Relaxed surfaces of LuAl23B48 (R-3m)

Miller indices refer to the conventional cell with roughly a = 10.4 Å, c = 19.7 Å. A slab's termination, or an adsorbate's site, needn't be the most stable one. Unless it was free, the lattice is the bulk crystal's, which may come from another functional.

A (0001) slab (46 Al, 96 B and 2 Lu atoms), relaxed in PBEsol with the first 72 atoms held:
144
Lattice="10.3956 0 0 -5.1978 9.0028 0 0 0 26.8737" pbc="T T F"
B 3.455 0.016 10.937
B 6.941 0.016 10.937
B 4.333 1.503 10.949
B 6.063 1.503 10.949
B 1.741 2.984 10.937
B 3.468 3.001 10.949
B 6.928 3.001 10.949
B 8.655 2.984 10.937
B -0.876 4.485 10.871
B 0.876 4.485 10.871
B 4.333 4.499 10.949
B 6.063 4.499 10.949
B -1.752 6.002 10.871
B 1.752 6.002 10.871
B 3.484 6.003 10.937
B 6.912 6.003 10.937
B -0.876 7.519 10.871
B 0.876 7.519 10.871
B 1.729 0 11.005
B 8.666 0 11.005
B -0.864 1.498 11.005
B 0.864 1.498 11.005
B -4.333 7.505 11.005
B 4.333 7.505 11.005
Al 0 0 12.649
Al 2.599 1.5 12.615
Al 7.797 1.5 12.615
Al 0 3.017 12.629
Al 5.198 3.001 12.58
Al -2.585 4.51 12.6
Al 2.585 4.51 12.6
Lu 0 6.002 12.615
Al 5.198 6.002 12.615
Al -2.585 7.494 12.629
Al 2.585 7.494 12.629
Al 0 8.986 12.6
B 4.333 1.503 14.224
B 6.062 1.503 14.224
B 3.469 3.001 14.224
B 6.927 3.001 14.224
B 4.333 4.498 14.224
B 6.063 4.498 14.224
B 1.73 0 14.281
B 3.457 0.017 14.293
B 6.939 0.017 14.293
B 8.666 0 14.281
B -0.865 1.498 14.281
B 0.865 1.498 14.281
B 1.743 2.985 14.293
B 8.652 2.985 14.293
B 3.484 6.001 14.293
B 6.912 6.001 14.293
B -4.333 7.505 14.281
B 4.333 7.505 14.281
B -0.876 4.485 14.358
B 0.876 4.485 14.358
B -1.752 6.002 14.358
B 1.752 6.002 14.358
B -0.876 7.519 14.358
B 0.876 7.519 14.358
Al 0 0 15.917
Al 5.198 0 15.917
Al 2.602 1.502 15.892
Al 7.794 1.502 15.892
Al 0 3.004 15.942
Al 5.198 3.001 15.851
Al -2.599 4.501 15.917
Al 2.599 4.501 15.917
Al 5.198 5.999 15.892
Al -2.596 7.501 15.942
Al 2.596 7.501 15.942
Al 0 6.002 15.983
B -0.868 4.495 7.73
B 0.868 4.495 7.73
B -1.74 6.003 7.73
B 1.74 6.003 7.73
B -0.871 7.508 7.73
B 0.871 7.508 7.73
B 1.727 0.001 7.783
B 3.461 0.002 7.764
B 6.934 0.002 7.764
B 8.669 0.001 7.783
B -0.864 1.495 7.783
B 0.864 1.495 7.783
B 4.33 1.503 7.757
B 6.065 1.503 7.757
B 1.732 2.997 7.764
B 3.467 2.999 7.757
B 6.929 2.999 7.757
B 8.663 2.997 7.764
B 4.334 4.501 7.757
B 6.061 4.501 7.757
B 3.469 6.004 7.764
B 6.927 6.004 7.764
B -4.335 7.507 7.783
B 4.335 7.507 7.783
Al 5.198 -0.001 9.205
Al 2.601 1.502 9.24
Al 7.795 1.502 9.24
Al 0 3.004 9.219
Al 5.198 3.001 9.22
Al -2.598 4.502 9.205
Al 2.598 4.502 9.205
Al 0 6.002 9.161
Al 5.198 5.999 9.24
Al -2.596 7.501 9.219
Al 2.596 7.501 9.219
Al 0 0 9.269
B 1.731 -0.001 17.52
B 8.664 -0.001 17.52
B -0.865 1.5 17.52
B 0.865 1.5 17.52
B 4.331 1.501 17.503
B 6.064 1.501 17.503
B -1.721 3.002 17.501
B 1.721 3.002 17.501
B 3.465 3.001 17.503
B 6.93 3.001 17.503
B 4.332 4.502 17.503
B 6.064 4.502 17.503
B -3.459 6.012 17.501
B 3.459 6.012 17.501
B -4.332 7.504 17.52
B 4.332 7.504 17.52
B -1.738 8.992 17.501
B 1.738 8.992 17.501
B -0.866 4.501 17.554
B 0.866 4.501 17.554
B -1.733 6.002 17.554
B 1.733 6.002 17.554
B -0.867 7.503 17.554
B 0.867 7.503 17.554
Al 2.554 1.475 19.229
Al 7.841 1.475 19.229
Al -2.561 4.523 19.242
Al 2.561 4.523 19.242
Al 5.198 6.053 19.229
Al 0 8.959 19.242
Al 0 0 19.275
Al 0 2.986 19.274
Al 0 6.002 19.322
Al -2.611 7.51 19.274
Al 2.611 7.51 19.274
Lu 5.198 3.001 19.448

A (01-12) slab (46 Al, 96 B and 2 Lu atoms), relaxed in PBEsol with the first 48 atoms held:
144
Lattice="8.9241 0 0 0 10.3956 0 0 0 27.5202" pbc="T T F"
B 1.29 1.752 12.016
B 1.29 8.644 12.016
B 5.653 1.741 12.083
Al 3.47 2.596 12.06
Al 7.91 2.585 12.093
B 1.241 3.484 12.058
B 5.673 3.468 12.088
B 1.241 6.912 12.058
B 5.673 6.928 12.088
Al 3.47 7.799 12.06
Al 7.91 7.811 12.093
B 5.653 8.655 12.083
B 2.31 0.876 13.138
B 2.31 9.52 13.138
Lu 0 0 13.188
Al 4.462 0 13.188
B 6.614 0.876 13.238
B 2.244 4.333 13.18
B 6.68 4.333 13.196
Al 0 5.198 13.188
Al 4.462 5.198 13.188
B 2.244 6.063 13.18
B 6.68 6.063 13.196
B 6.614 9.52 13.238
B 3.271 1.741 14.293
Al 1.014 2.585 14.283
Al 5.454 2.596 14.316
B 3.251 3.468 14.288
B 7.683 3.484 14.318
B 3.251 6.928 14.288
B 7.683 6.912 14.318
Al 1.014 7.811 14.283
Al 5.454 7.799 14.316
B 3.271 8.655 14.293
B 7.634 1.752 14.36
B 7.634 8.644 14.36
Al 1.996 0 15.406
B 4.221 0.864 15.439
B 4.259 4.333 15.397
B 8.744 4.333 15.383
Al 2.044 5.198 15.385
Al 6.501 5.198 15.394
B 4.259 6.063 15.397
B 8.744 6.063 15.383
B 4.221 9.531 15.439
Al 6.432 0 15.453
B 8.654 0.876 15.483
B 8.654 9.52 15.483
B 6.029 1.78 7.731
B 6.029 8.616 7.731
B 1.543 1.781 7.765
Al 3.835 2.626 7.79
Al 8.292 2.607 7.795
B 1.5 3.426 7.801
B 5.972 3.423 7.785
B 1.5 6.969 7.801
B 5.972 6.972 7.785
Al 3.835 7.77 7.79
Al 8.292 7.789 7.795
B 1.543 8.615 7.765
Al 4.873 0 7.995
Al 0.429 0 8.288
Al 4.838 5.198 8.295
Al 0.361 5.198 8.376
B 2.733 0.852 8.649
B 2.733 9.544 8.649
B 7.136 0.85 8.703
B 2.642 4.352 8.74
B 2.642 6.043 8.74
B 7.136 9.545 8.703
B 7.073 4.35 8.762
B 7.073 6.046 8.762
B 3.647 1.729 9.88
B 8.079 1.738 9.887
Al 1.409 2.603 9.892
Al 5.855 2.572 9.897
B 3.609 3.466 9.917
B 8.053 3.465 9.927
B 3.609 6.93 9.917
B 8.053 6.93 9.927
Al 1.409 7.793 9.892
Al 5.855 7.824 9.897
B 3.647 8.667 9.88
B 8.079 8.658 9.887
Al 2.476 0 10.806
Al 6.877 0 10.858
B 0.275 0.873 10.877
Al 2.41 5.198 10.9
Al 6.845 5.198 10.907
B 0.275 9.523 10.877
B 4.688 0.863 10.953
B 0.186 4.334 10.975
B 4.653 4.335 10.982
B 0.186 6.061 10.975
B 4.653 6.06 10.982
B 4.688 9.533 10.953
B 0.795 1.749 16.543
B 5.247 1.736 16.547
B 0.822 3.467 16.483
B 5.28 3.463 16.51
B 0.822 6.929 16.483
B 5.28 6.933 16.51
B 0.795 8.647 16.543
B 5.247 8.659 16.547
Al 3.066 2.596 16.586
Al 7.513 2.607 16.621
Al 3.066 7.799 16.586
Al 7.513 7.789 16.621
B 1.893 4.332 17.5
B 1.893 6.063 17.5
Al 4.054 0 17.6
Al 8.523 0 17.602
B 1.848 0.865 17.573
B 6.307 0.872 17.611
B 6.334 4.334 17.604
Al 4.136 5.198 17.603
Al 8.558 5.198 17.563
B 6.334 6.062 17.604
B 1.848 9.53 17.573
B 6.307 9.524 17.611
B 2.82 1.746 18.741
B 7.319 1.73 18.749
B 2.801 3.446 18.703
B 2.801 6.949 18.703
B 2.82 8.649 18.741
B 7.319 8.666 18.749
B 7.321 3.433 18.772
B 7.321 6.962 18.772
Al 0.647 2.582 19.123
Al 0.647 7.814 19.123
Al 5.046 2.61 19.231
Al 5.046 7.785 19.231
Al 1.676 5.198 19.601
Al 1.656 0 19.7
Al 6.091 0 19.701
B 3.938 0.825 19.713
B 8.436 0.822 19.709
B 3.855 4.373 19.694
B 8.522 4.374 19.654
B 3.855 6.023 19.694
B 8.522 6.022 19.654
B 3.938 9.571 19.713
B 8.436 9.574 19.709
Lu 6.168 5.198 20.072
